Relaxed surfaces of Ti3N5W (Cmmm)

Miller indices refer to the conventional cell with roughly a = 4.2 Å, b = 21.2 Å, c = 4.2 Å. A slab's termination, or an adsorbate's site, needn't be the most stable one. Unless it was free, the lattice is the bulk crystal's, which may come from another functional.

A (010) slab (10 N, 6 Ti and 2 W atoms), relaxed in r2SCAN with the first 3 atoms held:
18
Lattice="4.0891 0 0 0 4.1844 0 0 0 23.3521" pbc="T T F"
W 0 0 11.61
N 2.045 0 11.738
N 0 2.092 11.7
N 2.045 0 7.243
N 0 2.092 7.495
Ti 2.045 2.092 7.572
Ti 0 0 7.65
N 2.045 2.092 9.444
N 0 0 9.583
W 0 2.092 9.712
Ti 2.045 0 13.649
N 0 0 13.81
Ti 0 2.092 13.79
N 2.045 2.092 13.983
Ti 0 0 15.84
Ti 2.045 2.092 15.92
N 0 2.092 16.024
N 2.045 0 16.055

A (001) slab (30 N, 18 Ti and 6 W atoms), relaxed in r2SCAN with the first 18 atoms held:
54
Lattice="4.1844 0 0 -2.0922 10.671 0 0 0 24.9628" pbc="T T F"
N 0 0 11.459
Ti 2.092 0 11.459
N 2.092 2.059 11.459
Ti 0 2.311 11.459
N 0 4.244 11.459
N 2.092 6.427 11.459
Ti 2.092 8.36 11.459
N 0 8.612 11.459
Ti 0 0 13.504
N 2.092 0 13.504
N 0 2.173 13.504
Ti 2.092 2.282 13.504
N 2.092 4.282 13.504
W 0 4.372 13.504
W 2.092 6.299 13.504
N 0 6.389 13.504
Ti 0 8.389 13.504
N 2.092 8.498 13.504
N 0 0 7.351
Ti 2.092 0 7.437
N 2.092 1.982 7.359
Ti 0 2.242 7.389
Ti 2.092 8.429 7.389
N 0 8.689 7.359
N 0 4.079 7.525
N 2.092 6.592 7.525
W 0 4.409 9.331
W 2.092 6.262 9.331
Ti 0 0 9.419
N 2.092 0 9.392
N 0 2.15 9.385
Ti 2.092 2.276 9.386
N 2.092 4.279 9.427
N 0 6.392 9.427
Ti 0 8.395 9.386
N 2.092 8.521 9.385
Ti 2.092 0 15.541
N 0 0 15.612
N 2.092 2.089 15.603
Ti 0 2.154 15.557
N 0 4.283 15.561
N 2.092 6.388 15.561
Ti 2.092 8.517 15.557
N 0 8.582 15.603
W 0 4.326 17.349
W 2.092 6.345 17.349
Ti 2.092 2.191 17.524
Ti 0 8.48 17.524
Ti 0 0 17.569
N 2.092 0 17.724
N 0 2.198 17.72
N 2.092 8.473 17.72
N 2.092 4.305 17.771
N 0 6.366 17.771

A (110) slab (60 N, 36 Ti and 12 W atoms), relaxed in r2SCAN with the first 38 atoms held:
108
Lattice="8.1782 0 0 0 10.8742 0 0 0 27.0587" pbc="T T F"
N 0 6.27 11.476
N 4.089 6.27 11.476
Ti 0 8.232 11.861
Ti 4.089 8.232 11.861
N 2.045 8.451 11.904
N 6.134 8.451 11.904
N 0 10.472 12.3
Ti 2.045 10.472 12.3
N 4.089 10.472 12.3
Ti 6.134 10.472 12.3
N 2.045 1.618 12.696
N 6.134 1.618 12.696
Ti 0 1.837 12.739
Ti 4.089 1.837 12.739
N 0 3.799 13.124
N 4.089 3.799 13.124
W 0 5.779 13.512
W 4.089 5.779 13.512
N 2.045 5.904 13.537
N 6.134 5.904 13.537
Ti 2.045 7.801 13.909
Ti 6.134 7.801 13.909
N 0 7.937 13.935
N 4.089 7.937 13.935
Ti 0 10.069 14.353
N 2.045 10.069 14.353
Ti 4.089 10.069 14.353
N 6.134 10.069 14.353
N 0 1.327 14.771
N 4.089 1.327 14.771
Ti 2.045 1.463 14.798
Ti 6.134 1.463 14.798
N 2.045 3.36 15.17
N 6.134 3.36 15.17
W 0 3.485 15.194
W 4.089 3.485 15.194
N 0 5.465 15.582
N 4.089 5.465 15.582
N 0 7.228 7.471
Ti 0 9.105 7.807
N 2.083 9.379 7.764
N 6.095 9.379 7.764
Ti 4.089 9.462 7.895
N 0 0.456 8.176
N 4.089 0.464 8.173
Ti 1.969 0.451 8.331
Ti 6.209 0.451 8.331
N 2.031 2.404 8.6
N 6.147 2.404 8.6
Ti 4.089 2.611 8.708
Ti 0 2.656 8.735
N 0 4.641 8.997
N 4.089 4.551 8.971
W 0 6.484 9.112
N 2.162 6.775 9.262
N 6.017 6.775 9.262
W 4.089 6.302 9.555
Ti 2.071 8.585 9.755
Ti 6.107 8.585 9.755
N 0 8.759 9.763
N 4.089 8.808 9.78
Ti 0 0.019 10.301
N 2.03 0.016 10.251
N 6.148 0.016 10.251
Ti 4.089 0.067 10.314
N 0 2.153 10.643
N 4.089 2.11 10.653
Ti 2.063 2.284 10.705
Ti 6.116 2.284 10.705
N 2.018 4.17 11.082
W 4.089 4.165 11.082
N 6.16 4.17 11.082
W 0 4.32 11.148
Ti 4.089 7.309 15.906
Ti 0 7.442 15.973
N 2.053 7.632 16.026
N 6.125 7.632 16.026
Ti 2.056 9.663 16.335
Ti 6.122 9.663 16.335
N 0 9.66 16.409
N 4.089 9.667 16.412
N 2.048 0.781 16.819
N 6.13 0.781 16.819
Ti 0 0.991 16.847
Ti 4.089 1.007 16.882
N 0 3.084 17.292
N 4.089 3.092 17.333
W 0 5.233 17.512
N 1.961 5.2 17.924
N 6.217 5.2 17.924
Ti 2.039 7.155 17.932
Ti 6.139 7.155 17.932
W 4.089 5.037 18.062
N 4.089 7.137 18.094
N 0 7.225 18.13
Ti 0 9.256 18.346
Ti 4.089 9.278 18.343
N 2.055 9.215 18.5
N 6.123 9.215 18.5
Ti 2.066 0.451 18.77
Ti 6.112 0.451 18.77
N 0 0.331 18.978
N 4.089 0.342 18.99
W 0 2.337 19.011
W 4.089 2.429 19.116
N 2 2.3 19.47
N 6.178 2.3 19.47
N 4.089 4.396 19.701

A (110) slab (30 N, 18 Ti and 6 W atoms), relaxed in r2SCAN with the first 21 atoms held:
54
Lattice="4.0891 0 0 0 10.8742 0 0 0 26.674" pbc="T T F"
N 0 6.27 11.091
Ti 0 8.232 11.476
N 2.045 8.451 11.519
N 0 10.472 11.915
Ti 2.045 10.472 11.915
N 2.045 1.618 12.311
Ti 0 1.837 12.354
N 0 3.799 12.739
W 0 5.779 13.127
N 2.045 5.904 13.152
Ti 2.045 7.801 13.524
N 0 7.937 13.55
Ti 0 10.069 13.968
N 2.045 10.069 13.968
N 0 1.327 14.386
Ti 2.045 1.463 14.413
N 2.045 3.36 14.785
W 0 3.485 14.81
N 0 5.465 15.198
Ti 0 7.427 15.582
N 2.045 7.646 15.625
N 2.045 9.38 7.34
Ti 0 9.432 7.494
N 0 0.478 7.758
Ti 2.045 0.474 7.955
N 2.045 2.421 8.24
Ti 0 2.627 8.34
N 0 4.592 8.592
N 2.045 6.73 8.881
W 0 6.363 9.162
Ti 2.045 8.567 9.343
N 0 8.719 9.376
Ti 0 0 9.901
N 2.045 0.011 9.868
N 0 2.117 10.267
Ti 2.045 2.284 10.325
W 0 4.212 10.701
N 2.045 4.173 10.706
N 0 9.637 16.021
Ti 2.045 9.658 15.964
N 2.045 0.801 16.449
Ti 0 0.897 16.413
N 0 2.98 16.901
W 0 5.145 17.28
N 2.045 5.178 17.286
Ti 2.045 7.119 17.534
N 0 7.155 17.723
Ti 0 9.226 17.954
N 2.045 9.221 18.114
Ti 2.045 0.488 18.396
N 0 0.376 18.486
W 0 2.705 18.737
N 2.045 2.257 19.109
N 0 4.441 19.16

A (130) slab (30 N, 18 Ti and 6 W atoms), relaxed in r2SCAN with the first 24 atoms held:
54
Lattice="4.0891 0 0 0 12.3801 0 0 0 27.1305" pbc="T T F"
N 0 11.319 11.39
Ti 2.045 11.319 11.39
N 2.045 3.658 11.738
W 0 3.769 11.803
Ti 2.045 8.267 12.022
N 0 8.386 12.092
N 2.045 0.714 12.434
Ti 0 0.906 12.547
N 0 5.507 12.826
Ti 0 10.259 13.193
N 2.045 10.259 13.193
N 0 2.63 13.561
Ti 0 7.231 13.84
N 2.045 7.423 13.953
N 0 12.131 14.295
Ti 2.045 12.251 14.365
W 0 4.368 14.584
N 2.045 4.479 14.649
N 0 9.198 14.997
Ti 2.045 9.198 14.997
N 2.045 1.537 15.345
W 0 1.647 15.41
Ti 2.045 6.145 15.629
N 0 6.264 15.699
N 2.045 8.951 7.341
W 0 8.849 7.752
N 0 10.727 8.435
Ti 2.045 10.545 8.579
N 0 7.637 9.149
N 2.045 0.087 9.584
Ti 0 12.354 9.682
N 0 4.806 10.113
Ti 0 9.456 10.247
N 2.045 9.607 10.33
N 0 1.864 10.67
W 0 6.48 10.716
Ti 2.045 1.903 10.855
N 2.045 6.745 10.95
N 2.045 10.932 16.046
Ti 0 11.077 16.166
N 0 3.359 16.402
N 2.045 8.109 16.806
Ti 0 8.167 16.79
N 0 0.577 17.125
Ti 0 5.025 17.3
N 2.045 5.308 17.552
N 0 9.916 18.033
Ti 2.045 10.121 18.072
Ti 2.045 7.021 18.449
N 0 7.013 18.644
W 0 11.931 18.596
N 2.045 11.858 19.038
Ti 0 8.668 19.581
N 2.045 8.677 19.729
